Relaxed structures: P-6m2 WC(10-11) on P63/mmc Ta2GaC(0001)

6 cells of WC(10-11) on 8 of Ta2GaC(0001), with [1-543] along [5-4-10]; the film is strained by +1.8% and −1.2% in the plane and −0.1% along its normal. The learned potential PET-MAD placed the film on the substrate, for up to three pairs of terminations. DFT then relaxed up to 6 Å on each side of the interface, with the rest of the substrate held and the rest of the film rigid, and the same atoms of each slab alone.

The interface (58 C, 16 Ga, 32 Ta and 42 W atoms), relaxed in r2SCAN+rVV10:
148
Lattice="-1.5483 8.0451 0 -7.7415 -2.6817 0 0 0 38.4" pbc="T T F"
Ga -7.739 -0.894 6.608
Ga -4.643 -0.894 6.608
Ga -6.191 1.788 6.608
Ga -3.094 1.788 6.608
Ga -7.739 4.469 6.608
Ga -4.643 4.469 6.608
Ga -1.546 4.469 6.608
Ga -3.094 7.151 6.608
Ta -6.192 -1.783 8.733
Ta -7.74 0.899 8.733
Ta -4.644 0.899 8.733
Ta -1.547 0.899 8.733
Ta -6.192 3.58 8.733
Ta -3.095 3.58 8.733
Ta -4.644 6.262 8.733
Ta -1.547 6.262 8.733
C -7.739 -2.678 9.969
C -6.191 0.003 9.969
C -3.095 0.003 9.969
C -7.739 2.685 9.969
C -4.643 2.685 9.969
C -1.546 2.685 9.969
C -6.191 5.367 9.969
C -3.095 5.367 9.969
Ta -7.741 -0.89 11.227
Ta -4.645 -0.89 11.227
Ta -6.193 1.792 11.227
Ta -3.097 1.792 11.227
Ta -7.741 4.474 11.227
Ta -4.645 4.474 11.227
Ta -1.548 4.474 11.227
Ta -3.097 7.156 11.227
Ga -6.193 -1.788 13.38
Ga -7.742 0.894 13.38
Ga -4.645 0.894 13.38
Ga -1.548 0.894 13.38
Ga -6.193 3.576 13.38
Ga -3.097 3.576 13.38
Ga -4.645 6.257 13.38
Ga -1.548 6.257 13.38
Ta -7.777 -0.879 15.487
Ta -4.597 -0.882 15.525
Ta -6.154 1.802 15.492
Ta -7.732 4.482 15.479
Ta -1.597 4.487 15.529
Ta -3.116 1.785 15.593
Ta -4.633 4.467 15.576
Ta -3.133 7.16 15.578
C -6.168 0.018 16.675
C -0.014 0.025 16.719
C -7.754 2.712 16.655
C -4.644 2.681 16.835
C -1.551 2.685 16.797
C -6.16 5.357 16.753
C -3.11 -0.002 16.881
C -3.103 5.359 16.858
Ta -6.186 -1.75 17.837
Ta -7.706 0.951 17.858
Ta -6.262 3.555 18.008
Ta -1.516 6.313 17.986
Ta -4.706 0.877 18.128
Ta -1.489 0.904 18.086
Ta -3.025 3.534 18.143
Ta -4.618 6.211 18.171
W -6.947 -0.066 20.242
W -3.112 1.388 20.319
W -4.899 3.627 20.307
W -1.011 4.876 20.254
W -6.701 5.804 20.272
W -2.859 7.158 20.298
C -4.788 0.003 20.449
C -0.943 1.248 20.448
C -6.585 2.202 20.389
C -8.441 4.354 20.426
C -2.728 3.535 20.453
C -4.537 5.805 20.464
W -7.388 -2.212 22.066
W -3.523 -0.835 22.087
W -5.328 1.389 22.073
W -1.444 2.724 22.076
W -7.127 3.606 22.068
W -3.251 4.971 22.088
C -7.017 -0.018 22.401
C -3.149 1.318 22.443
C -4.958 3.552 22.434
C -1.075 4.894 22.413
C -6.77 5.791 22.416
C -2.889 7.126 22.436
W -5.734 -0.821 23.978
W -1.855 0.518 23.99
W -7.534 1.411 23.979
W -3.662 2.755 23.986
W -5.472 4.992 23.98
W -1.598 6.326 23.986
C -7.43 -2.233 24.276
C -3.561 -0.891 24.28
C -5.365 1.343 24.279
C -1.493 2.684 24.278
C -7.171 3.578 24.275
C -3.301 4.918 24.28
W -7.947 -0.795 25.856
W -4.076 0.546 25.856
W -5.882 2.781 25.856
W -2.011 4.122 25.856
W -7.688 5.016 25.856
W -3.818 6.357 25.856
C -5.774 -0.863 26.166
C -1.904 0.478 26.166
C -7.581 1.372 26.166
C -3.71 2.713 26.166
C -5.516 4.948 26.166
C -1.646 6.289 26.166
W -6.285 0.58 27.745
W -2.414 1.921 27.745
W -8.091 2.815 27.745
W -4.22 4.156 27.745
W -6.027 6.391 27.745
W -2.156 7.732 27.745
C -7.989 -0.835 28.043
C -4.119 0.506 28.043
C -5.925 2.741 28.043
C -2.054 4.082 28.043
C -7.731 4.976 28.043
C -3.861 6.316 28.043
W -6.691 -1.621 29.649
W -2.82 -0.28 29.649
W -4.626 1.954 29.649
W -0.756 3.295 29.649
W -6.433 4.189 29.649
W -2.562 5.53 29.649
C -6.32 0.548 29.936
C -2.449 1.889 29.936
C -8.126 2.783 29.936
C -4.255 4.124 29.936
C -6.062 6.358 29.936
C -2.191 7.699 29.936
W -5.001 -0.219 31.485
W -1.13 1.122 31.485
W -6.807 2.016 31.485
W -2.936 3.357 31.485
W -8.614 4.251 31.485
W -4.743 5.592 31.485
C -6.76 -1.673 31.769
C -2.889 -0.333 31.769
C -4.695 1.902 31.769
C -0.825 3.243 31.769
C -6.502 4.137 31.769
C -2.631 5.478 31.769

The strained slab of P-6m2 WC(10-11) alone (42 C and 42 W atoms), relaxed in r2SCAN+rVV10:
84
Lattice="-1.5483 8.0451 0 -7.7415 -2.6817 0 0 0 25.6" pbc="T T F"
W -6.934 0.055 7.069
W -3.063 1.396 7.069
W -4.87 3.631 7.069
W -0.999 4.971 7.069
W -6.676 5.865 7.069
W -2.805 7.206 7.069
C -4.771 -0.02 7.282
C -0.9 1.321 7.282
C -6.577 2.215 7.282
C -2.707 3.556 7.282
C -8.384 4.45 7.282
C -4.513 5.79 7.282
W -7.365 -2.166 8.856
W -3.494 -0.825 8.856
W -5.3 1.41 8.856
W -1.43 2.75 8.856
W -7.107 3.644 8.856
W -3.236 4.985 8.856
C -6.99 0.006 9.144
C -3.119 1.347 9.144
C -4.925 3.582 9.144
C -1.055 4.923 9.144
C -6.732 5.817 9.144
C -2.861 7.158 9.144
W -5.704 -0.791 10.737
W -1.833 0.55 10.737
W -7.51 1.444 10.737
W -3.639 2.785 10.737
W -5.445 5.019 10.737
W -1.575 6.36 10.737
C -7.407 -2.203 11.044
C -3.536 -0.862 11.044
C -5.342 1.373 11.044
C -1.471 2.713 11.044
C -7.149 3.607 11.044
C -3.278 4.948 11.044
W -7.921 -0.764 12.615
W -4.051 0.577 12.615
W -5.857 2.812 12.615
W -1.986 4.153 12.615
W -7.663 5.046 12.615
W -3.793 6.387 12.615
C -5.749 -0.832 12.924
C -1.879 0.509 12.924
C -7.556 1.403 12.924
C -3.685 2.744 12.924
C -5.491 4.979 12.924
C -1.621 6.319 12.924
W -6.26 0.611 14.504
W -2.389 1.952 14.504
W -8.066 2.846 14.504
W -4.195 4.187 14.504
W -6.002 6.421 14.504
W -2.131 7.762 14.504
C -7.964 -0.804 14.801
C -4.093 0.537 14.801
C -5.9 2.771 14.801
C -2.029 4.112 14.801
C -7.706 5.006 14.801
C -3.836 6.347 14.801
W -6.666 -1.591 16.408
W -2.795 -0.25 16.408
W -4.601 1.985 16.408
W -0.731 3.326 16.408
W -6.408 4.22 16.408
W -2.537 5.561 16.408
C -6.295 0.579 16.695
C -2.424 1.92 16.695
C -8.101 2.813 16.695
C -4.23 4.154 16.695
C -6.037 6.389 16.695
C -2.166 7.73 16.695
W -4.976 -0.188 18.244
W -1.105 1.153 18.244
W -6.782 2.047 18.244
W -2.911 3.387 18.244
W -8.588 4.281 18.244
W -4.718 5.622 18.244
C -6.735 -1.643 18.528
C -2.864 -0.302 18.528
C -4.67 1.933 18.528
C -0.799 3.274 18.528
C -6.477 4.168 18.528
C -2.606 5.508 18.528
